Relaxed structures from a DFT study of Ag on Mo's site at the coherent twin boundary on (112) in Mo (Im-3m)

They can include metastable forms and reference structures, such as a clean host or a free molecule. Learned potentials proposed many of the starting structures, and made any amorphous part.

A guest at one site (AgMo167), relaxed in r2SCAN with the slip held:
168
Lattice="0 -8.9119 0 8.1861 4.4559 0 0 0 36.1514" pbc="T T T"
Mo 0.903 -6.684 1.23
Mo 3.636 -6.684 1.23
Mo 0.905 -2.228 1.23
Mo 3.631 -2.228 1.231
Mo 6.362 -2.228 1.231
Mo 6.361 2.228 1.234
Mo 2.727 -4.457 2.514
Mo 5.454 -4.452 2.513
Mo 2.727 0.001 2.514
Mo 5.454 -0.004 2.513
Mo 8.184 0.001 2.518
Mo 8.184 4.455 2.518
Mo 1.826 -6.684 3.804
Mo 1.821 -2.228 3.81
Mo 4.549 -2.228 3.808
Mo 7.274 -2.228 3.795
Mo 4.545 2.228 3.821
Mo 7.276 2.228 3.8
Mo 0.918 -4.453 5.079
Mo 3.65 -4.464 5.082
Mo 6.377 -4.457 5.087
Mo 0.918 -0.003 5.079
Mo 3.65 0.008 5.082
Mo 6.377 0.001 5.087
Mo 8.181 -2.228 6.323
Mo 2.708 -6.684 6.39
Mo 2.725 -2.228 6.364
Mo 5.446 -2.228 6.377
Mo 5.471 2.228 6.382
Mo 8.177 2.228 6.371
Mo 4.557 -4.464 7.621
Mo 1.846 -4.43 7.624
Mo 7.298 -4.434 7.644
Mo 1.846 -0.026 7.624
Mo 4.557 0.008 7.621
Mo 7.298 -0.022 7.644
Ag 0.82 -6.684 8.986
Mo 3.7 -6.684 8.986
Mo 0.909 -2.228 8.986
Mo 3.631 -2.228 8.986
Mo 6.224 -2.228 8.986
Mo 6.392 2.228 8.986
Mo 1.846 -4.43 10.348
Mo 7.298 -4.434 10.328
Mo 1.846 -0.026 10.348
Mo 7.298 -0.022 10.328
Mo 4.557 -4.464 10.351
Mo 4.557 0.008 10.351
Mo 2.708 -6.684 11.582
Mo 2.725 -2.228 11.607
Mo 5.446 -2.228 11.595
Mo 8.181 -2.228 11.649
Mo 5.471 2.228 11.59
Mo 8.177 2.228 11.601
Mo 0.918 -4.453 12.893
Mo 3.65 -4.464 12.89
Mo 6.377 -4.457 12.885
Mo 0.918 -0.003 12.893
Mo 3.65 0.008 12.89
Mo 6.377 0.001 12.885
Mo 1.826 -6.684 14.168
Mo 1.821 -2.228 14.162
Mo 4.549 -2.228 14.164
Mo 7.274 -2.228 14.177
Mo 4.545 2.228 14.151
Mo 7.276 2.228 14.172
Mo 2.727 -4.457 15.458
Mo 5.454 -4.452 15.458
Mo 2.727 0.001 15.458
Mo 5.454 -0.004 15.458
Mo 8.184 0.001 15.454
Mo 8.184 4.455 15.454
Mo 0.903 -6.684 16.742
Mo 3.636 -6.684 16.742
Mo 0.905 -2.228 16.742
Mo 3.631 -2.228 16.741
Mo 6.362 -2.228 16.741
Mo 6.361 2.228 16.738
Mo 1.815 -4.456 18.025
Mo 4.544 -4.456 18.028
Mo 7.272 -4.457 18.029
Mo 1.815 0 18.025
Mo 4.544 0 18.028
Mo 7.272 0.001 18.029
Mo 2.725 -6.684 19.311
Mo 2.725 -2.228 19.312
Mo 5.454 -2.228 19.309
Mo 8.183 -2.228 19.311
Mo 5.453 2.228 19.312
Mo 8.182 2.228 19.311
Mo 0.908 -4.456 20.598
Mo 3.636 -4.456 20.597
Mo 6.365 -4.456 20.598
Mo 0.908 0 20.598
Mo 3.636 0 20.597
Mo 6.365 0 20.598
Mo 1.813 -6.684 21.887
Mo 1.813 -2.228 21.887
Mo 4.542 -2.228 21.887
Mo 7.27 -2.228 21.887
Mo 4.541 2.228 21.886
Mo 7.27 2.228 21.888
Mo 2.719 -4.456 23.166
Mo 5.448 -4.456 23.166
Mo 8.177 -4.456 23.166
Mo 2.719 0 23.166
Mo 5.448 0 23.166
Mo 8.177 0 23.166
Mo 0.918 -6.684 24.453
Mo 3.647 -6.684 24.454
Mo 0.918 -2.228 24.452
Mo 3.647 -2.228 24.453
Mo 6.376 -2.228 24.453
Mo 6.376 2.228 24.452
Mo 1.82 -4.456 25.706
Mo 4.549 -4.456 25.705
Mo 7.278 -4.456 25.706
Mo 1.82 0 25.706
Mo 4.549 0 25.705
Mo 7.278 0 25.706
Mo 0.025 -6.684 27.062
Mo 2.756 -6.684 27.062
Mo 0.025 -2.228 27.062
Mo 2.755 -2.228 27.062
Mo 5.483 -2.228 27.062
Mo 5.483 2.228 27.062
Mo 1.82 -4.456 28.417
Mo 4.549 -4.456 28.418
Mo 7.278 -4.456 28.417
Mo 1.82 0 28.417
Mo 4.549 0 28.418
Mo 7.278 0 28.417
Mo 0.918 -6.684 29.67
Mo 3.647 -6.684 29.67
Mo 0.918 -2.228 29.671
Mo 3.647 -2.228 29.67
Mo 6.376 -2.228 29.67
Mo 6.376 2.228 29.671
Mo 2.719 -4.456 30.957
Mo 5.448 -4.456 30.957
Mo 8.177 -4.456 30.957
Mo 2.719 0 30.957
Mo 5.448 0 30.957
Mo 8.177 0 30.957
Mo 1.813 -6.684 32.236
Mo 1.813 -2.228 32.236
Mo 4.542 -2.228 32.236
Mo 7.27 -2.228 32.236
Mo 4.541 2.228 32.237
Mo 7.27 2.228 32.236
Mo 0.908 -4.456 33.526
Mo 3.636 -4.456 33.526
Mo 6.365 -4.456 33.526
Mo 0.908 0 33.526
Mo 3.636 0 33.526
Mo 6.365 0 33.526
Mo 2.725 -6.684 34.813
Mo 2.725 -2.228 34.811
Mo 5.454 -2.228 34.814
Mo 8.183 -2.228 34.813
Mo 5.453 2.228 34.811
Mo 8.182 2.228 34.813
Mo 1.815 -4.456 36.098
Mo 4.544 -4.456 36.096
Mo 7.272 -4.457 36.094
Mo 1.815 0 36.098
Mo 4.544 0 36.096
Mo 7.272 0.001 36.094

A guest at one site (AgMo167), relaxed in r2SCAN with the slip held:
168
Lattice="0 -8.9119 0 8.1861 4.4559 0 0 0 36.1514" pbc="T T T"
Mo 0.906 -6.683 1.232
Mo 3.635 -6.685 1.23
Mo 0.906 -2.229 1.232
Mo 3.635 -2.226 1.23
Mo 6.365 -2.23 1.229
Mo 6.365 2.23 1.229
Mo 2.727 -4.456 2.521
Mo 5.459 -4.456 2.518
Mo 8.184 -4.456 2.512
Mo 2.731 0 2.507
Mo 5.447 0 2.531
Mo 8.18 0 2.512
Mo 1.828 -6.677 3.803
Mo 1.828 -2.235 3.803
Mo 4.563 -2.218 3.804
Mo 7.282 -2.222 3.806
Mo 4.563 2.218 3.804
Mo 7.282 2.222 3.806
Mo 0.902 0 5.028
Mo 0.918 -4.456 5.086
Mo 3.668 -4.456 5.072
Mo 6.374 -4.456 5.093
Mo 3.629 0 5.12
Mo 6.409 0 5.099
Mo 0.023 -6.722 6.399
Mo 2.76 -6.642 6.353
Mo 2.76 -2.27 6.353
Mo 0.023 -2.19 6.399
Mo 5.472 -2.225 6.369
Mo 5.472 2.225 6.369
Mo 1.843 -4.456 7.607
Mo 4.567 -4.456 7.643
Mo 7.239 -4.456 7.649
Ag 1.866 0 7.634
Mo 4.651 0 7.626
Mo 7.327 0 7.638
Mo 0.864 -6.654 9.03
Mo 3.63 -6.708 8.958
Mo 0.864 -2.257 9.03
Mo 3.63 -2.204 8.958
Mo 6.354 -2.224 9.004
Mo 6.354 2.224 9.004
Mo 1.809 -4.456 10.329
Mo 4.529 -4.456 10.335
Mo 1.807 0 10.341
Mo 4.546 0 10.35
Mo 7.273 -4.456 10.364
Mo 7.259 0 10.354
Mo 2.716 -6.691 11.604
Mo 2.716 -2.221 11.604
Mo 5.438 -2.228 11.604
Mo 8.171 -2.224 11.596
Mo 5.438 2.228 11.604
Mo 8.171 2.224 11.596
Mo 0.914 -4.456 12.884
Mo 3.632 -4.456 12.876
Mo 6.362 -4.456 12.888
Mo 0.905 0 12.886
Mo 3.634 0 12.881
Mo 6.366 0 12.893
Mo 1.818 -6.683 14.165
Mo 1.818 -2.229 14.165
Mo 4.546 -2.228 14.169
Mo 7.275 -2.229 14.165
Mo 4.546 2.228 14.169
Mo 7.275 2.229 14.165
Mo 2.724 -4.456 15.454
Mo 5.449 -4.456 15.454
Mo 8.182 -4.456 15.458
Mo 2.721 0 15.455
Mo 5.451 0 15.454
Mo 8.182 0 15.457
Mo 0.906 -6.684 16.743
Mo 3.636 -6.685 16.741
Mo 0.906 -2.228 16.743
Mo 3.636 -2.227 16.741
Mo 6.365 -2.228 16.743
Mo 6.365 2.228 16.743
Mo 1.82 -4.456 18.027
Mo 4.548 -4.456 18.026
Mo 7.276 -4.456 18.024
Mo 1.821 0 18.026
Mo 4.548 0 18.026
Mo 7.276 0 18.025
Mo 0.004 -6.684 19.31
Mo 2.732 -6.684 19.309
Mo 0.004 -2.228 19.31
Mo 2.732 -2.228 19.309
Mo 5.46 -2.228 19.31
Mo 5.46 2.228 19.31
Mo 0.915 -4.456 20.596
Mo 3.644 -4.456 20.596
Mo 6.373 -4.456 20.597
Mo 0.915 0 20.596
Mo 3.645 0 20.596
Mo 6.374 0 20.596
Mo 1.822 -6.684 21.886
Mo 1.822 -2.228 21.886
Mo 4.55 -2.228 21.886
Mo 7.279 -2.228 21.886
Mo 4.55 2.228 21.886
Mo 7.279 2.228 21.886
Mo 0 -4.456 23.165
Mo 2.728 -4.456 23.165
Mo 5.457 -4.456 23.165
Mo 0 0 23.165
Mo 2.728 0 23.165
Mo 5.457 0 23.165
Mo 0.927 -6.684 24.451
Mo 3.656 -6.684 24.452
Mo 0.927 -2.228 24.451
Mo 3.656 -2.228 24.452
Mo 6.384 -2.228 24.451
Mo 6.384 2.228 24.451
Mo 1.83 -4.456 25.705
Mo 4.558 -4.456 25.705
Mo 7.286 -4.456 25.704
Mo 1.829 0 25.706
Mo 4.558 0 25.705
Mo 7.287 0 25.706
Mo 0.022 -6.684 27.059
Mo 2.75 -6.684 27.059
Mo 0.022 -2.228 27.059
Mo 2.75 -2.228 27.059
Mo 5.48 -2.228 27.06
Mo 5.48 2.228 27.06
Mo 1.807 -4.456 28.416
Mo 4.536 -4.456 28.417
Mo 7.265 -4.456 28.415
Mo 1.807 0 28.418
Mo 4.537 0 28.416
Mo 7.265 0 28.419
Mo 0.908 -6.684 29.669
Mo 3.637 -6.684 29.669
Mo 0.908 -2.228 29.669
Mo 3.637 -2.228 29.669
Mo 6.365 -2.228 29.669
Mo 6.365 2.228 29.669
Mo 2.709 -4.456 30.956
Mo 5.438 -4.456 30.955
Mo 8.166 -4.456 30.958
Mo 2.711 0 30.956
Mo 5.437 0 30.957
Mo 8.167 0 30.956
Mo 1.805 -6.684 32.234
Mo 1.805 -2.228 32.234
Mo 4.534 -2.229 32.236
Mo 7.261 -2.228 32.235
Mo 4.534 2.229 32.236
Mo 7.261 2.228 32.235
Mo 0.899 -4.456 33.526
Mo 3.628 -4.456 33.524
Mo 6.358 -4.456 33.528
Mo 0.901 0 33.524
Mo 3.628 0 33.526
Mo 6.358 0 33.525
Mo 2.72 -6.685 34.812
Mo 2.72 -2.227 34.812
Mo 5.448 -2.228 34.81
Mo 8.178 -2.227 34.809
Mo 5.448 2.228 34.81
Mo 8.178 2.227 34.809
Mo 1.813 -4.456 36.096
Mo 4.538 -4.456 36.097
Mo 7.268 -4.456 36.094
Mo 1.812 0 36.1
Mo 4.543 0 36.096
Mo 7.266 0 36.099

A guest at one site (AgMo167), relaxed in r2SCAN with the slip held:
168
Lattice="0 -8.9119 0 8.1861 4.4559 0 0 0 36.1514" pbc="T T T"
Mo 0.915 -6.684 1.222
Mo 3.632 -6.684 1.241
Mo 0.911 -2.228 1.234
Mo 3.641 -2.228 1.233
Mo 6.366 -2.228 1.226
Mo 6.366 2.228 1.228
Mo 2.736 -4.464 2.511
Mo 5.455 -4.46 2.514
Mo 0.001 -4.45 2.511
Mo 0.001 -0.006 2.511
Mo 2.736 0.008 2.511
Mo 5.455 0.004 2.514
Mo 7.263 -2.228 3.749
Mo 1.804 -6.684 3.829
Mo 1.832 -2.228 3.797
Mo 4.541 -2.228 3.811
Mo 4.576 2.228 3.816
Mo 7.267 2.228 3.804
Mo 3.648 -4.46 5.08
Mo 0.934 -4.404 5.056
Mo 6.391 -4.426 5.109
Mo 0.934 -0.052 5.056
Mo 3.648 0.004 5.08
Mo 6.391 -0.03 5.109
Ag 0.008 -6.684 6.39
Mo 2.78 -6.684 6.358
Mo 2.703 -2.228 6.388
Mo 5.386 -2.228 6.379
Mo 5.456 2.228 6.379
Mo 8.165 2.228 6.373
Mo 1.785 -4.485 7.603
Mo 4.537 -4.456 7.637
Mo 1.785 0.029 7.603
Mo 4.537 0 7.637
Mo 7.239 -4.496 7.675
Mo 7.239 0.04 7.675
Mo 0.929 -6.684 9.036
Mo 3.636 -6.684 8.989
Mo 0.9 -2.228 8.988
Mo 3.605 -2.228 8.985
Mo 6.347 -2.228 8.977
Mo 6.341 2.228 9.003
Mo 1.83 -4.462 10.335
Mo 4.554 -4.455 10.348
Mo 1.83 0.006 10.335
Mo 4.554 -0.001 10.348
Mo 7.286 -4.459 10.355
Mo 7.286 0.003 10.355
Mo 2.73 -6.684 11.609
Mo -0.001 -2.228 11.592
Mo 2.72 -2.228 11.599
Mo 5.457 -2.228 11.594
Mo 8.181 -2.228 11.596
Mo 5.453 2.228 11.609
Mo 0.923 -4.457 12.887
Mo 3.65 -4.452 12.884
Mo 6.379 -4.455 12.886
Mo 0.923 0.001 12.887
Mo 3.65 -0.003 12.884
Mo 6.379 -0.001 12.886
Mo 1.824 -6.684 14.164
Mo 1.824 -2.228 14.165
Mo 4.554 -2.228 14.164
Mo 7.282 -2.228 14.164
Mo 4.554 2.228 14.17
Mo 7.283 2.228 14.166
Mo 2.728 -4.455 15.456
Mo 5.456 -4.455 15.455
Mo 2.728 -0.001 15.456
Mo 5.456 -0.001 15.455
Mo 8.185 0 15.457
Mo 8.185 4.456 15.457
Mo 0.909 -6.684 16.741
Mo 3.637 -6.684 16.741
Mo 0.908 -2.228 16.742
Mo 3.637 -2.228 16.74
Mo 6.366 -2.228 16.742
Mo 6.366 2.228 16.743
Mo 1.818 -4.456 18.026
Mo 4.547 -4.456 18.026
Mo 7.275 -4.455 18.025
Mo 1.818 0 18.026
Mo 4.547 0 18.026
Mo 7.275 -0.001 18.025
Mo -0.001 -6.684 19.31
Mo 2.728 -6.684 19.31
Mo -0.001 -2.228 19.31
Mo 2.727 -2.228 19.309
Mo 5.456 -2.228 19.311
Mo 5.456 2.228 19.31
Mo 0.908 -4.456 20.596
Mo 3.637 -4.456 20.596
Mo 6.366 -4.456 20.596
Mo 0.908 0 20.596
Mo 3.637 0 20.596
Mo 6.366 0 20.596
Mo 1.812 -6.684 21.886
Mo 1.813 -2.228 21.886
Mo 4.541 -2.228 21.886
Mo 7.27 -2.228 21.887
Mo 4.541 2.228 21.886
Mo 7.27 2.228 21.886
Mo 2.718 -4.456 23.165
Mo 5.446 -4.456 23.165
Mo 8.175 -4.456 23.165
Mo 2.718 0 23.165
Mo 5.446 0 23.165
Mo 8.175 0 23.165
Mo 0.914 -6.684 24.451
Mo 3.643 -6.684 24.451
Mo 0.914 -2.228 24.451
Mo 3.643 -2.228 24.451
Mo 6.371 -2.228 24.451
Mo 6.371 2.228 24.452
Mo 1.813 -4.456 25.705
Mo 4.542 -4.456 25.705
Mo 7.271 -4.456 25.705
Mo 1.813 0 25.705
Mo 4.542 0 25.705
Mo 7.271 0 25.705
Mo 0.011 -6.684 27.06
Mo 2.741 -6.684 27.06
Mo 0.012 -2.228 27.061
Mo 2.741 -2.228 27.059
Mo 5.469 -2.228 27.061
Mo 5.47 2.228 27.061
Mo 1.818 -4.457 28.415
Mo 4.548 -4.455 28.416
Mo 7.275 -4.455 28.417
Mo 1.818 0.001 28.415
Mo 4.548 -0.001 28.416
Mo 7.275 -0.001 28.417
Mo 0.92 -6.684 29.671
Mo 3.648 -6.684 29.671
Mo 0.919 -2.228 29.67
Mo 3.647 -2.228 29.67
Mo 6.377 -2.228 29.671
Mo 6.376 2.228 29.67
Mo 2.725 -4.455 30.957
Mo 5.451 -4.456 30.956
Mo 8.181 -4.456 30.956
Mo 2.725 -0.001 30.957
Mo 5.451 0 30.956
Mo 8.181 0.001 30.956
Mo 1.817 -6.684 32.235
Mo 1.817 -2.228 32.235
Mo 4.548 -2.228 32.238
Mo 7.276 -2.228 32.234
Mo 4.547 2.228 32.235
Mo 7.275 2.228 32.236
Mo 0.915 -4.457 33.526
Mo 3.642 -4.456 33.524
Mo 6.373 -4.458 33.523
Mo 0.915 0.001 33.526
Mo 3.642 0 33.524
Mo 6.373 0.002 33.523
Mo 0.002 -6.684 34.815
Mo 2.735 -6.684 34.813
Mo 0.005 -2.228 34.813
Mo 2.731 -2.228 34.813
Mo 5.461 -2.228 34.81
Mo 5.459 2.228 34.814
Mo 1.825 -4.458 36.096
Mo 4.555 -4.454 36.094
Mo 7.28 -4.456 36.099
Mo 1.825 0.002 36.096
Mo 4.555 -0.002 36.094
Mo 7.28 0 36.099

A guest at one site (AgMo167), relaxed in r2SCAN with the slip held:
168
Lattice="0 -8.9119 0 8.1861 4.4559 0 0 0 36.1514" pbc="T T T"
Ag 0.91 -6.684 1.238
Mo 3.702 -6.684 1.23
Mo 0.911 -2.228 1.235
Mo 3.636 -2.228 1.241
Mo 6.306 -2.228 1.237
Mo 6.369 2.228 1.224
Mo 2.711 -4.486 2.505
Mo 5.456 -4.455 2.528
Mo 2.711 0.031 2.505
Mo 5.456 -0.001 2.528
Mo 8.164 0.056 2.547
Mo 8.164 4.4 2.547
Mo 1.836 -2.228 3.818
Mo 4.529 -2.228 3.804
Mo 7.305 -2.228 3.784
Mo 4.562 2.228 3.815
Mo 7.272 2.228 3.821
Mo 1.842 -6.684 3.871
Mo 0.917 -4.451 5.097
Mo 3.651 -4.45 5.094
Mo 6.371 -4.448 5.097
Mo 0.917 -0.005 5.097
Mo 3.651 -0.006 5.094
Mo 6.371 -0.008 5.097
Mo 2.723 -6.684 6.39
Mo 2.724 -2.228 6.381
Mo 5.462 -2.228 6.365
Mo 8.175 -2.228 6.387
Mo 5.45 2.228 6.375
Mo 8.18 2.228 6.376
Mo 1.822 -4.455 7.63
Mo 4.548 -4.456 7.633
Mo 7.277 -4.456 7.635
Mo 1.822 -0.001 7.63
Mo 4.548 0 7.633
Mo 7.277 0 7.635
Mo 0.899 -6.684 8.991
Mo 3.63 -6.684 8.986
Mo 0.901 -2.228 8.991
Mo 3.63 -2.228 8.987
Mo 6.355 -2.228 8.988
Mo 6.359 2.228 8.99
Mo 1.825 -4.455 10.346
Mo 4.555 -4.456 10.348
Mo 7.282 -4.455 10.347
Mo 1.825 -0.001 10.346
Mo 4.555 0 10.348
Mo 7.282 -0.001 10.347
Mo 2.722 -6.684 11.598
Mo 2.724 -2.228 11.599
Mo 5.451 -2.228 11.599
Mo 8.18 -2.228 11.599
Mo 5.452 2.228 11.598
Mo 8.18 2.228 11.599
Mo 0.92 -4.455 12.885
Mo 3.649 -4.456 12.885
Mo 6.377 -4.456 12.887
Mo 0.92 -0.001 12.885
Mo 3.649 0 12.885
Mo 6.377 0 12.887
Mo 1.824 -6.684 14.164
Mo 1.824 -2.228 14.164
Mo 4.553 -2.228 14.164
Mo 7.282 -2.228 14.164
Mo 4.553 2.228 14.164
Mo 7.281 2.228 14.164
Mo -0.001 -4.456 15.455
Mo 2.728 -4.456 15.454
Mo 5.456 -4.456 15.454
Mo -0.001 0 15.455
Mo 2.728 0 15.454
Mo 5.456 0 15.454
Mo 0.909 -6.684 16.74
Mo 3.637 -6.684 16.74
Mo 0.908 -2.228 16.74
Mo 3.637 -2.228 16.74
Mo 6.366 -2.228 16.74
Mo 6.366 2.228 16.74
Mo 1.819 -4.456 18.024
Mo 4.548 -4.456 18.024
Mo 7.277 -4.456 18.024
Mo 1.819 0 18.024
Mo 4.548 0 18.024
Mo 7.277 0 18.024
Mo 0 -6.684 19.308
Mo 2.729 -6.684 19.308
Mo 0.001 -2.228 19.308
Mo 2.729 -2.228 19.308
Mo 5.458 -2.228 19.308
Mo 5.458 2.228 19.308
Mo 0.91 -4.456 20.594
Mo 3.639 -4.456 20.594
Mo 6.368 -4.456 20.594
Mo 0.91 0 20.594
Mo 3.639 0 20.594
Mo 6.368 0 20.594
Mo 1.814 -6.684 21.884
Mo 1.814 -2.228 21.884
Mo 4.543 -2.228 21.884
Mo 7.271 -2.228 21.884
Mo 4.543 2.228 21.884
Mo 7.271 2.228 21.884
Mo 2.719 -4.456 23.163
Mo 5.447 -4.456 23.162
Mo 8.176 -4.456 23.162
Mo 2.719 0 23.163
Mo 5.447 0 23.162
Mo 8.176 0 23.162
Mo 0.914 -6.684 24.45
Mo 3.644 -6.684 24.449
Mo 0.915 -2.228 24.45
Mo 3.643 -2.228 24.449
Mo 6.373 -2.228 24.449
Mo 6.373 2.228 24.449
Mo 1.814 -4.456 25.703
Mo 4.544 -4.456 25.701
Mo 7.271 -4.456 25.703
Mo 1.814 0 25.703
Mo 4.544 0 25.701
Mo 7.271 0 25.703
Mo 0.01 -6.684 27.06
Mo 2.737 -6.684 27.057
Mo 0.009 -2.228 27.059
Mo 2.738 -2.228 27.058
Mo 5.468 -2.228 27.059
Mo 5.466 2.228 27.058
Mo 1.814 -4.456 28.416
Mo 4.541 -4.457 28.411
Mo 7.272 -4.458 28.412
Mo 1.814 0 28.416
Mo 4.541 0.001 28.411
Mo 7.272 0.002 28.412
Mo 0.913 -6.684 29.67
Mo 3.646 -6.684 29.67
Mo 0.916 -2.228 29.669
Mo 3.643 -2.228 29.668
Mo 6.371 -2.228 29.668
Mo 6.371 2.228 29.673
Mo 2.722 -4.458 30.954
Mo 5.451 -4.454 30.954
Mo 8.178 -4.456 30.958
Mo 2.722 0.002 30.954
Mo 5.451 -0.002 30.954
Mo 8.178 0 30.958
Mo 1.818 -6.684 32.227
Mo 1.815 -2.228 32.239
Mo 4.544 -2.228 32.239
Mo 7.27 -2.228 32.228
Mo 4.534 2.228 32.247
Mo 7.27 2.228 32.232
Mo 3.646 -4.464 33.52
Mo 6.365 -4.462 33.522
Mo 0.912 -4.45 33.52
Mo 0.912 -0.006 33.52
Mo 3.646 0.008 33.52
Mo 6.365 0.006 33.522
Mo 2.706 -6.684 34.844
Mo 2.738 -2.228 34.806
Mo 5.448 -2.228 34.812
Mo 8.169 -2.228 34.754
Mo 5.482 2.228 34.821
Mo 8.175 2.228 34.808
Mo 4.55 -4.457 36.092
Mo 1.84 -4.404 36.071
Mo 7.297 -4.424 36.115
Mo 1.84 -0.052 36.071
Mo 4.55 0.001 36.092
Mo 7.297 -0.032 36.115

A guest at one site (AgMo167), relaxed in r2SCAN with the slip held:
168
Lattice="0 -8.9119 0 8.1861 4.4559 0 0 0 36.1514" pbc="T T T"
Mo 3.618 -6.715 1.218
Mo 3.618 -2.196 1.218
Mo 6.365 -2.229 1.24
Mo 6.365 2.229 1.24
Mo 0.887 -6.63 1.262
Mo 0.887 -2.282 1.262
Mo 2.739 -4.456 2.527
Mo 5.433 -4.456 2.514
Mo 0.021 0 2.493
Mo 5.465 0 2.521
Mo 8.176 0 2.532
Mo 2.741 0 2.582
Mo 1.822 -6.679 3.819
Mo 1.822 -2.233 3.819
Mo 4.555 -2.233 3.815
Mo 7.274 -2.234 3.818
Mo 4.555 2.233 3.815
Mo 7.274 2.234 3.818
Mo 0.918 -4.456 5.088
Mo 3.649 -4.456 5.095
Mo 6.384 -4.456 5.081
Mo 0.912 0 5.098
Mo 3.653 0 5.098
Mo 6.374 0 5.089
Mo 2.72 -6.684 6.376
Mo 2.72 -2.228 6.376
Mo 5.448 -2.227 6.382
Mo 8.177 -2.23 6.381
Mo 5.448 2.227 6.382
Mo 8.177 2.23 6.381
Mo 1.824 -4.456 7.634
Mo 4.554 -4.456 7.63
Mo 7.278 -4.456 7.632
Mo 1.825 0 7.628
Mo 4.551 0 7.638
Mo 7.282 0 7.634
Mo 0.9 -6.685 8.989
Mo 3.629 -6.682 8.993
Mo 0.9 -2.227 8.989
Mo 3.629 -2.229 8.993
Mo 6.358 -2.227 8.992
Mo 6.358 2.227 8.992
Mo 1.827 -4.456 10.347
Mo 4.554 -4.456 10.345
Mo 7.283 -4.456 10.346
Mo 1.826 0 10.345
Mo 4.556 0 10.348
Mo 7.285 0 10.347
Mo 2.725 -6.684 11.598
Mo 2.725 -2.228 11.598
Mo 5.453 -2.228 11.6
Mo 8.182 -2.228 11.598
Mo 5.453 2.228 11.6
Mo 8.182 2.228 11.598
Mo 0.921 -4.456 12.886
Mo 3.649 -4.456 12.886
Mo 6.378 -4.456 12.885
Mo 0.921 0 12.885
Mo 3.649 0 12.886
Mo 6.378 0 12.886
Mo 1.825 -6.684 14.164
Mo 1.825 -2.228 14.164
Mo 4.554 -2.228 14.164
Mo 7.282 -2.228 14.164
Mo 4.554 2.228 14.164
Mo 7.282 2.228 14.164
Mo 0 -4.456 15.454
Mo 2.728 -4.456 15.454
Mo 5.457 -4.456 15.455
Mo 0 0 15.454
Mo 2.728 0 15.454
Mo 5.457 0 15.454
Mo 0.909 -6.684 16.74
Mo 3.638 -6.684 16.74
Mo 0.909 -2.228 16.74
Mo 3.638 -2.228 16.74
Mo 6.367 -2.228 16.74
Mo 6.367 2.228 16.74
Mo 1.819 -4.456 18.024
Mo 4.548 -4.456 18.024
Mo 7.276 -4.456 18.024
Mo 1.819 0 18.024
Mo 4.548 0 18.024
Mo 7.277 0 18.024
Mo 0 -6.684 19.308
Mo 2.729 -6.684 19.307
Mo 0 -2.228 19.308
Mo 2.729 -2.228 19.307
Mo 5.458 -2.228 19.308
Mo 5.458 2.228 19.308
Mo 0.91 -4.456 20.593
Mo 3.639 -4.456 20.594
Mo 6.367 -4.456 20.594
Mo 0.91 0 20.593
Mo 3.639 0 20.594
Mo 6.367 0 20.593
Mo 1.814 -6.684 21.884
Mo 1.814 -2.228 21.884
Mo 4.542 -2.228 21.883
Mo 7.271 -2.228 21.884
Mo 4.542 2.228 21.883
Mo 7.271 2.228 21.884
Mo 2.717 -4.456 23.161
Mo 5.446 -4.456 23.161
Mo 8.175 -4.456 23.162
Mo 2.717 0 23.162
Mo 5.446 0 23.162
Mo 8.175 0 23.162
Mo 0.914 -6.684 24.45
Mo 3.643 -6.684 24.449
Mo 0.914 -2.228 24.45
Mo 3.643 -2.228 24.449
Mo 6.371 -2.228 24.448
Mo 6.371 2.228 24.448
Mo 1.812 -4.456 25.7
Mo 4.539 -4.456 25.701
Mo 7.268 -4.456 25.7
Mo 1.812 0 25.703
Mo 4.542 0 25.701
Mo 7.27 0 25.703
Mo 0.01 -6.682 27.055
Mo 2.738 -6.685 27.059
Mo 0.01 -2.229 27.055
Mo 2.738 -2.227 27.059
Mo 5.466 -2.229 27.056
Mo 5.466 2.229 27.056
Mo 1.815 -4.456 28.414
Mo 4.543 -4.456 28.414
Mo 7.273 -4.456 28.41
Mo 1.813 0 28.42
Mo 4.546 0 28.416
Mo 7.27 0 28.418
Mo 0.918 -6.684 29.671
Mo 3.648 -6.685 29.667
Mo 0.918 -2.228 29.671
Mo 3.648 -2.226 29.667
Mo 6.377 -2.229 29.665
Mo 6.377 2.229 29.665
Mo 8.171 -4.456 30.95
Mo 2.72 -4.456 30.96
Mo 5.45 -4.456 30.958
Mo 2.726 0 30.95
Mo 5.44 0 30.967
Mo 8.176 0 30.953
Mo 1.816 -6.679 32.229
Mo 1.816 -2.233 32.229
Mo 4.551 -2.222 32.229
Mo 7.269 -2.223 32.232
Mo 4.551 2.222 32.229
Mo 7.269 2.223 32.232
Mo 0.899 -4.456 33.521
Mo 3.648 -4.456 33.516
Mo 6.359 -4.456 33.526
Mo 0.898 0 33.466
Mo 6.391 0 33.534
Mo 3.617 0 33.555
Mo 0.021 -6.715 34.83
Mo 2.751 -6.63 34.786
Mo 2.751 -2.282 34.786
Mo 0.021 -2.196 34.83
Mo 5.459 -2.227 34.808
Mo 5.459 2.227 34.808
Mo 1.819 -4.456 36.1
Mo 4.545 -4.456 36.107
Mo 7.215 -4.456 36.102
Ag 1.819 0 36.1
Mo 4.61 0 36.097
Mo 7.279 0 36.092
